Relaxed crystal structures

Bi2Mo3O12 (P21/c), relaxed in HSE06:
{"group": "P2_1/c", "cell": {"a": 7.731, "b": 11.601, "c": 12.064, "beta": 113.85}, "sites": [["Bi", "4e", 0.0862, 0.1314, 0.4106], ["Bi", "4e", 0.2566, 0.6347, 0.7495], ["Mo", "4e", 0.0356, 0.6117, 0.4184], ["Mo", "4e", 0.2672, 0.1361, 0.8065], ["Mo", "4e", 0.4262, 0.6497, 0.1119], ["O", "4e", 0.0463, 0.2094, 0.8044], ["O", "4e", 0.0612, 0.056, 0.2391], ["O", "4e", 0.1288, 0.2079, 0.0769], ["O", "4e", 0.1275, 0.55, 0.5773], ["O", "4e", 0.1663, 0.0657, 0.67], ["O", "4e", 0.2208, 0.6957, 0.1505], ["O", "4e", 0.2222, 0.6971, 0.4302], ["O", "4e", 0.3028, 0.5683, 0.9837], ["O", "4e", 0.3055, 0.0345, 0.9131], ["O", "4e", 0.3689, 0.2054, 0.4199], ["O", "4e", 0.4619, 0.05, 0.2802], ["O", "4e", 0.4971, 0.1855, 0.8026]]}
